Relaxed structures: TeS

In TeS, one S atom in 12 (site 3 of 3) was replaced by N, P or Se. All runs used one cell of 24 atoms, in which the atoms and the lattice relaxed.

N substituting for S (site 3 of 3) in TeS (P1), 1 in 12, spin-polarized, relaxed in PBEsol:
24
Lattice="8.0797 0.1277 -0.0374 -3.8213 -7.3968 0.0475 3.9232 -0.0499 -10.3325" pbc="T T T"
S 4.566 -3.041 -8.699
S 8.619 -2.963 -8.663
S 2.576 -6.637 -8.6
S 6.703 -6.586 -8.617
Te 0.494 -4.897 -6.853
Te 4.501 -4.823 -6.923
Te 2.368 -1.179 -6.896
Te 6.374 -1.142 -6.882
Te 8.168 -0.014 -4.957
Te 2.302 -3.73 -4.91
Te 6.207 -3.671 -4.909
Te 4.142 -0.058 -4.923
S 0.604 -2.9 -3.198
S -1.376 -6.591 -3.125
S 2.687 -6.616 -3.148
S 4.586 -2.789 -2.936
S 0.69 -4.424 -1.78
S 2.534 -0.712 -1.733
S 6.546 -0.747 -1.746
N 4.598 -3.637 -1.576
Te 6.197 -3.57 -0.226
Te 2.369 -3.629 -0.1
Te 0.364 -7.321 0.029
Te 0.166 -0.004 -0.031

P substituting for S (site 3 of 3) in TeS (P1), 1 in 12, relaxed in PBEsol:
24
Lattice="8.0865 0.1486 -0.0006 -3.847 -7.3542 0.1078 3.8836 0.0563 -10.4244" pbc="T T T"
S 8.573 -2.76 -8.652
S 2.51 -6.555 -8.586
S 6.601 -6.467 -8.59
S 4.497 -2.749 -8.577
Te 0.41 -4.733 -6.878
Te 4.448 -4.583 -6.946
Te 2.307 -1.067 -6.925
Te 6.322 -1.043 -6.927
Te 8.162 0.108 -5.028
Te 0.239 -7.266 -4.869
Te 2.241 -3.663 -4.929
Te 6.239 -3.607 -4.918
S 2.667 -6.358 -3.097
S 0.556 -2.872 -3.126
S 4.51 -2.935 -3.103
S -1.46 -6.343 -3.049
S 2.511 -0.543 -1.772
S 6.537 -0.518 -1.782
S 0.699 -4.352 -1.685
P 4.569 -4.496 -1.647
Te 2.545 -3.628 -0.119
Te -1.759 -3.717 0.02
Te 0.177 -0.04 -0.017
Te 0.353 -7.241 0.091

P substituting for S (site 3 of 3) in TeS (P1), 1 in 12, relaxed in r2SCAN (doubtful: it relaxed to a cell whose proportions differ from the given one's by over 8%):
24
Lattice="8.7239 0.122 0.058 -4.1117 -8.0904 0.0762 4.1143 0.0384 -10.2853" pbc="T T T"
S 2.813 -7.359 -8.432
S 7.158 -7.26 -8.435
S 4.859 -3.07 -8.426
S 9.306 -3.127 -8.449
Te 4.851 -4.83 -6.865
Te 0.466 -5.036 -6.79
Te 6.87 -1.077 -6.797
Te 2.526 -1.038 -6.83
Te 2.279 -4.039 -4.905
Te 8.627 0.036 -4.908
Te 0.133 -7.995 -4.845
Te 6.52 -3.923 -4.79
S 0.746 -3.296 -3.069
S 4.857 -3.109 -3.074
S 2.917 -7.345 -3.043
S -1.448 -7.231 -3.029
S 1.013 -4.749 -1.652
P 4.794 -4.686 -1.657
S 2.743 -0.671 -1.727
S 7.167 -0.736 -1.697
Te 2.771 -3.993 -0.129
Te 6.58 -4.026 0.02
Te -0.004 -0.06 -0.034
Te 4.34 -0.008 0.021

Se substituting for S (site 3 of 3) in TeS (P1), 1 in 12, relaxed in PBEsol:
24
Lattice="8.1346 0.1029 -0.019 -3.8218 -7.4074 0.0193 3.9293 -0.0835 -10.5287" pbc="T T T"
Te 2.178 -3.763 -10.476
Te 6.239 -3.698 -10.523
S 2.666 -6.698 -8.788
S 6.729 -6.645 -8.794
S 4.57 -2.943 -8.763
S 8.651 -2.937 -8.777
Te 0.46 -4.873 -6.989
Te 4.516 -4.79 -7.021
Te 2.368 -1.164 -7.012
Te 6.436 -1.122 -7.036
Te 8.208 -0.008 -5.074
Te 2.227 -3.756 -5.021
Te 6.277 -3.696 -5.04
Te 4.14 -0.054 -5.048
S 2.738 -6.586 -3.253
S 4.63 -2.856 -3.32
S -1.304 -6.615 -3.241
S 0.596 -2.926 -3.228
S 2.575 -0.683 -1.781
S 6.627 -0.65 -1.792
Se 4.668 -4.523 -1.739
S 0.674 -4.39 -1.74
Te -3.691 -7.387 0.007
Te 0.383 -7.325 -0.007

Se substituting for S (site 3 of 3) in TeS (P1), 1 in 12, relaxed in r2SCAN (doubtful: it relaxed to a cell whose proportions differ from the given one's by over 8%):
24
Lattice="8.8341 0.013 0.0078 -4.0587 -8.1855 0.0218 4.2344 -0.12 -10.3009" pbc="T T T"
Te 2.202 -4.25 -10.251
Te 6.639 -4.196 -10.278
S 3.047 -7.552 -8.567
S 7.445 -7.534 -8.563
S 5.058 -3.412 -8.57
S 9.491 -3.45 -8.534
Te 5.017 -5.195 -6.866
Te 7.061 -1.153 -6.865
Te 2.634 -1.14 -6.867
Te 0.608 -5.248 -6.825
Te 2.316 -4.149 -4.904
Te 6.712 -4.118 -4.925
Te 4.346 -0.063 -4.936
Te 8.758 -0.063 -4.932
S 3.107 -7.482 -3.152
S -1.277 -7.446 -3.159
S 5.126 -3.311 -3.22
S 0.742 -3.373 -3.143
S 2.847 -0.759 -1.753
Se 5.167 -4.983 -1.723
S 0.862 -4.859 -1.706
S 7.285 -0.78 -1.736
Te 4.406 -0.024 -0.016
Te 8.827 0.007 -0.002
